Relaxed structures: F-43m GaN(111)A on P63/mmc InGaO3(0001)

4 cells of GaN(111)A on 4 of InGaO3(0001), with [1-10] along [11-20]; the film is strained by +4.5% and +4.5% in the plane and −1.7% along its normal. The learned potential PET-MAD placed the film on the substrate, for up to three pairs of terminations. DFT then relaxed up to 6 Å on each side of the interface, with the rest of the substrate held and the rest of the film rigid, and the same atoms of each slab alone.

The interface (48 Ga, 12 In, 36 N and 36 O atoms), relaxed in r2SCAN+rVV10:
132
Lattice="-6.643 0 0 3.3215 -5.753 0 0 0 56" pbc="T T F"
O -2.057 -3.109 7.042
O -3.718 -0.233 7.042
Ga -1.288 -4.582 7.743
Ga -2.949 -1.706 7.743
O -1.617 -4.769 9.524
O -3.278 -1.892 9.524
O 1.619 -4.818 9.607
O -0.042 -1.941 9.607
In 1.618 -2.9 10.562
In -0.043 -0.024 10.562
In 0.03 -5.734 10.719
In -1.631 -2.858 10.719
O -3.312 -3.828 11.649
O -4.972 -0.952 11.649
O -0.011 -3.84 11.726
O -1.672 -0.963 11.726
Ga -3.322 -3.835 13.643
Ga 0 -3.835 13.643
O -1.661 -2.877 13.643
O 1.661 -2.877 13.643
Ga -4.982 -0.959 13.643
Ga -1.661 -0.959 13.643
O -3.322 0 13.643
O 0 0 13.643
O -3.322 -3.835 15.598
O 0 -3.835 15.598
O -4.982 -0.959 15.598
O -1.661 -0.959 15.598
In -1.661 -2.877 16.65
In 1.661 -2.877 16.65
In -3.322 0 16.65
In 0 0 16.65
O -1.661 -4.794 17.701
O 1.661 -4.794 17.701
O -3.322 -1.918 17.701
O 0 -1.918 17.701
Ga -1.661 -4.794 19.657
Ga 1.661 -4.794 19.657
O -1.661 -2.877 19.657
O 1.661 -2.877 19.657
Ga -3.322 -1.918 19.657
Ga 0 -1.918 19.657
O -3.322 0 19.657
O 0 0 19.657
O 1.673 -4.798 21.609
O -3.349 -1.87 21.595
O -0.006 -1.897 21.553
O -1.637 -4.855 21.701
In -4.971 -2.874 22.502
In -1.647 -2.836 22.582
In 0.019 -5.731 22.787
In -0.039 -0.017 22.773
O -3.263 -3.767 23.718
O 0.064 -3.725 23.741
O -1.713 -0.98 23.664
O -5.314 -1.244 23.907
Ga 0.364 -2.403 25.161
Ga -2.883 -3.558 25.532
N -1.264 -2.678 26.09
O -2.995 -5.262 26.208
O -4.632 -2.772 26.159
Ga -1.253 -2.579 27.925
Ga -2.962 -5.478 27.975
Ga -4.66 -2.604 27.996
Ga 0.343 -5.478 28.296
N 1.991 -4.523 28.647
N -2.976 -1.647 28.6
N 0.37 -1.625 28.612
N -1.295 -4.519 28.653
Ga -1.313 -4.514 30.595
Ga 2.012 -4.517 30.599
Ga -2.972 -1.657 30.577
Ga 0.355 -1.638 30.555
N -2.973 -3.561 31.173
N 0.351 -3.553 31.184
N -4.628 -0.687 31.181
N -1.312 -0.689 31.173
Ga -2.971 -3.56 33.126
Ga 0.351 -3.56 33.126
Ga -4.632 -0.684 33.126
Ga -1.31 -0.684 33.126
N -2.97 -5.478 33.727
N 0.351 -5.478 33.727
N -4.631 -2.602 33.727
N -1.31 -2.602 33.727
Ga -2.971 -5.478 35.678
Ga 0.35 -5.478 35.678
Ga -4.632 -2.602 35.678
Ga -1.31 -2.602 35.678
N -1.31 -4.52 36.279
N 2.012 -4.52 36.279
N -2.97 -1.643 36.279
N 0.351 -1.643 36.279
Ga -1.31 -4.519 38.231
Ga 2.011 -4.519 38.231
Ga -2.971 -1.643 38.231
Ga 0.351 -1.643 38.231
N -2.97 -3.561 38.832
N 0.351 -3.561 38.832
N -4.631 -0.684 38.832
N -1.309 -0.684 38.832
Ga -2.971 -3.56 40.783
Ga 0.351 -3.56 40.783
Ga -4.632 -0.684 40.783
Ga -1.31 -0.684 40.783
N -2.97 -5.478 41.384
N 0.351 -5.478 41.384
N -4.631 -2.602 41.384
N -1.31 -2.602 41.384
Ga -2.971 -5.478 43.336
Ga 0.35 -5.478 43.336
Ga -4.632 -2.602 43.336
Ga -1.31 -2.602 43.336
N -1.31 -4.52 43.937
N 2.012 -4.52 43.937
N -2.97 -1.643 43.937
N 0.351 -1.643 43.937
Ga -1.313 -4.518 45.852
Ga 2.011 -4.539 45.896
Ga -2.95 -1.629 45.895
Ga 0.33 -1.628 45.894
N -2.995 -3.544 46.488
N 0.37 -3.544 46.487
N -4.632 -0.71 46.488
N -1.31 -0.681 46.463
Ga -2.695 -3.717 48.408
Ga 0.074 -3.718 48.408
Ga -4.631 -0.369 48.411
Ga -1.311 -0.68 48.48
N -2.992 -5.489 48.948
N -1.312 -2.574 48.95
N 0.372 -5.488 48.952

The strained slab of F-43m GaN(111)A alone (36 Ga and 36 N atoms), relaxed in r2SCAN+rVV10:
72
Lattice="-6.643 0 0 3.3215 -5.753 0 0 0 35.84" pbc="T T F"
N 0.351 -3.559 6.864
Ga 0.351 -5.232 7.906
Ga -4.843 -2.722 7.907
Ga -1.097 -2.722 7.906
N -2.97 -1.64 8.329
Ga -2.971 -5.476 8.477
N -1.367 -4.55 8.725
N 2.068 -4.55 8.725
N 0.351 -1.575 8.725
Ga -2.972 -1.64 10.412
Ga -1.31 -4.516 10.651
Ga 2.009 -4.516 10.65
Ga 0.35 -1.642 10.651
N 0.35 -3.558 11.199
N -2.972 -3.532 11.188
N -4.61 -0.695 11.188
N -1.334 -0.695 11.188
Ga -2.973 -3.558 13.14
Ga 0.348 -3.558 13.14
Ga -4.634 -0.681 13.14
Ga -1.312 -0.681 13.14
N -2.973 -5.476 13.741
N 0.349 -5.476 13.741
N -4.633 -2.599 13.741
N -1.312 -2.599 13.741
Ga -2.973 -5.475 15.692
Ga 0.348 -5.475 15.692
Ga -4.634 -2.599 15.692
Ga -1.312 -2.599 15.692
N -1.312 -4.517 16.293
N 2.01 -4.517 16.293
N -2.973 -1.64 16.293
N 0.349 -1.64 16.293
Ga -1.312 -4.516 18.245
Ga 2.009 -4.516 18.245
Ga -2.973 -1.64 18.245
Ga 0.348 -1.64 18.245
N -2.973 -3.558 18.846
N 0.349 -3.558 18.846
N -4.633 -0.681 18.846
N -1.312 -0.681 18.846
Ga -2.973 -3.558 20.797
Ga 0.348 -3.558 20.797
Ga -4.634 -0.681 20.797
Ga -1.312 -0.681 20.797
N -2.973 -5.476 21.398
N 0.349 -5.476 21.398
N -4.633 -2.599 21.398
N -1.312 -2.599 21.398
Ga -2.973 -5.475 23.35
Ga 0.348 -5.475 23.35
Ga -4.634 -2.599 23.35
Ga -1.312 -2.599 23.35
N -1.312 -4.517 23.951
N 2.01 -4.517 23.951
N -2.973 -1.64 23.951
N 0.349 -1.64 23.951
Ga -1.315 -4.515 25.866
Ga 2.009 -4.536 25.91
Ga -2.952 -1.626 25.909
Ga 0.328 -1.625 25.908
N -2.997 -3.541 26.502
N 0.368 -3.541 26.5
N -4.634 -0.707 26.502
N -1.312 -0.678 26.477
Ga -2.697 -3.714 28.422
Ga 0.072 -3.715 28.421
Ga -4.633 -0.367 28.425
Ga -1.314 -0.677 28.494
N -2.994 -5.486 28.961
N 0.37 -5.485 28.966
N -1.314 -2.571 28.963

The interface (48 Ga, 12 In, 36 N and 36 O atoms), relaxed in r2SCAN+rVV10:
132
Lattice="-6.643 0 0 3.3215 -5.753 0 0 0 57.6" pbc="T T F"
O -2.057 -3.109 6.963
O -3.718 -0.233 6.963
Ga -1.288 -4.582 7.663
Ga -2.949 -1.706 7.663
O -1.617 -4.769 9.445
O -3.278 -1.892 9.445
O 1.619 -4.818 9.527
O -0.042 -1.941 9.527
In 1.618 -2.9 10.483
In -0.043 -0.024 10.483
In 0.03 -5.734 10.639
In -1.631 -2.858 10.639
O -3.312 -3.828 11.57
O -0.011 -3.84 11.646
O -4.972 -0.952 11.57
O -1.672 -0.963 11.646
Ga -3.322 -3.835 13.564
Ga 0 -3.835 13.564
O -1.661 -2.877 13.564
O 1.661 -2.877 13.564
Ga -4.982 -0.959 13.564
Ga -1.661 -0.959 13.564
O -3.322 0 13.564
O 0 0 13.564
O -3.322 -3.835 15.519
O 0 -3.835 15.519
O -4.982 -0.959 15.519
O -1.661 -0.959 15.519
In -1.661 -2.877 16.57
In 1.661 -2.877 16.57
In -3.322 0 16.57
In 0 0 16.57
O -1.661 -4.794 17.622
O 1.661 -4.794 17.622
O -3.322 -1.918 17.622
O 0 -1.918 17.622
Ga -1.661 -4.794 19.577
Ga 1.661 -4.794 19.577
O -1.661 -2.877 19.577
O 1.661 -2.877 19.577
Ga -3.322 -1.918 19.577
Ga 0 -1.918 19.577
O -3.322 0 19.577
O 0 0 19.577
O 1.604 -4.84 21.514
O -0.054 -1.967 21.516
O -1.603 -4.746 21.611
O -3.26 -1.875 21.614
In 3.3 -5.728 22.384
In 1.642 -2.853 22.394
In -3.325 -0.046 22.743
In -1.667 -2.925 22.759
O -3.517 -3.799 23.678
O -5.16 -0.915 23.66
O 0.324 -4.015 23.828
O -1.322 -1.135 23.831
Ga 1.805 -4.008 25.111
Ga 0.195 -1.098 25.089
O 2.775 -5.365 25.945
O 1.104 -2.477 25.941
Ga 2.912 -5.248 27.909
Ga 1.278 -2.422 27.906
Ga -2.105 -2.43 28.079
N -2.145 -4.282 28.34
N -3.729 -1.538 28.338
N -0.414 -1.451 28.322
N 1.363 -4.259 28.358
Ga -2.055 -4.336 30.271
Ga 1.249 -4.327 30.267
Ga -3.731 -1.433 30.271
Ga -0.402 -1.446 30.342
N -3.724 -3.364 30.921
N -0.405 -3.364 30.887
N -5.389 -0.49 30.882
N -2.065 -0.489 30.886
Ga -3.727 -3.365 32.842
Ga -0.405 -3.365 32.842
Ga -5.388 -0.489 32.842
Ga -2.066 -0.489 32.842
N -0.405 -5.283 33.443
N 2.917 -5.283 33.443
N -2.065 -2.407 33.443
N 1.256 -2.407 33.443
Ga -0.405 -5.283 35.394
Ga 2.916 -5.283 35.394
Ga -2.066 -2.406 35.394
Ga 1.256 -2.406 35.394
N -2.065 -4.324 35.995
N 1.256 -4.324 35.995
N -3.726 -1.448 35.995
N -0.405 -1.448 35.995
Ga -2.066 -4.324 37.947
Ga 1.255 -4.324 37.947
Ga -3.727 -1.447 37.947
Ga -0.405 -1.447 37.947
N -3.726 -3.365 38.548
N -0.405 -3.365 38.548
N -5.387 -0.489 38.548
N -2.065 -0.489 38.548
Ga -3.727 -3.365 40.499
Ga -0.405 -3.365 40.499
Ga -5.388 -0.489 40.499
Ga -2.066 -0.489 40.499
N -0.405 -5.283 41.1
N 2.917 -5.283 41.1
N -2.065 -2.407 41.1
N 1.256 -2.407 41.1
Ga -0.405 -5.283 43.052
Ga 2.916 -5.283 43.052
Ga -2.066 -2.406 43.052
Ga 1.256 -2.406 43.052
N -2.065 -4.324 43.653
N 1.256 -4.324 43.653
N -3.726 -1.448 43.653
N -0.405 -1.448 43.653
Ga -2.062 -4.319 45.625
Ga 1.251 -4.319 45.625
Ga -0.405 -1.451 45.625
Ga -3.728 -1.446 45.619
N -3.727 -3.37 46.174
N -0.406 -3.363 46.172
N -5.393 -0.483 46.173
N -2.061 -0.484 46.172
Ga -0.406 -3.36 48.227
Ga -3.727 -3.308 48.181
Ga -5.342 -0.512 48.18
Ga -2.115 -0.512 48.178
N -0.407 -5.274 48.572
N -2.063 -2.404 48.572
N 1.251 -2.404 48.575
N 2.915 -5.28 48.72
Ga 2.912 -5.271 50.635

The strained slab of F-43m GaN(111)A alone (36 Ga and 36 N atoms), relaxed in r2SCAN+rVV10:
72
Lattice="-6.643 0 0 3.3215 -5.753 0 0 0 35.84" pbc="T T F"
Ga 2.925 -5.215 6.64
Ga -2.118 -2.445 6.639
Ga 1.323 -2.444 6.639
N -2.106 -4.299 6.895
N 1.313 -4.298 6.895
N -3.719 -1.508 6.895
N -0.398 -1.45 6.87
Ga -2.044 -4.335 8.835
Ga 1.247 -4.335 8.836
Ga -3.72 -1.433 8.836
Ga -0.398 -1.45 8.925
N -3.72 -3.368 9.494
N -0.398 -3.365 9.454
N -5.383 -0.492 9.453
N -2.057 -0.492 9.453
Ga -3.721 -3.367 11.414
Ga -0.399 -3.367 11.414
Ga -5.381 -0.49 11.414
Ga -2.06 -0.49 11.414
N -0.398 -5.285 12.015
N 2.923 -5.285 12.015
N -2.059 -2.409 12.015
N 1.262 -2.409 12.015
Ga -0.399 -5.285 13.967
Ga 2.922 -5.285 13.967
Ga -2.06 -2.408 13.967
Ga 1.262 -2.408 13.967
N -2.059 -4.326 14.568
N 1.262 -4.326 14.568
N -3.72 -1.45 14.568
N -0.398 -1.45 14.568
Ga -2.06 -4.326 16.519
Ga 1.262 -4.326 16.519
Ga -3.72 -1.449 16.519
Ga -0.399 -1.449 16.519
N -3.72 -3.367 17.12
N -0.398 -3.367 17.12
N -5.381 -0.491 17.12
N -2.059 -0.491 17.12
Ga -3.721 -3.367 19.072
Ga -0.399 -3.367 19.072
Ga -5.381 -0.49 19.072
Ga -2.06 -0.49 19.072
N -0.398 -5.285 19.673
N 2.923 -5.285 19.673
N -2.059 -2.409 19.673
N 1.262 -2.409 19.673
Ga -0.399 -5.285 21.624
Ga 2.922 -5.285 21.624
Ga -2.06 -2.408 21.624
Ga 1.262 -2.408 21.624
N -2.059 -4.326 22.225
N 1.262 -4.326 22.225
N -3.72 -1.45 22.225
N -0.398 -1.45 22.225
Ga -2.055 -4.321 24.198
Ga 1.257 -4.321 24.198
Ga -0.399 -1.453 24.197
Ga -3.721 -1.448 24.191
N -3.721 -3.372 24.747
N -0.399 -3.365 24.745
N -5.387 -0.485 24.746
N -2.055 -0.485 24.745
Ga -0.4 -3.362 26.799
Ga -3.721 -3.31 26.753
Ga -5.336 -0.513 26.753
Ga -2.108 -0.514 26.751
N -0.401 -5.276 27.145
N -2.057 -2.406 27.145
N 1.257 -2.406 27.147
N 2.921 -5.282 27.293
Ga 2.919 -5.273 29.208
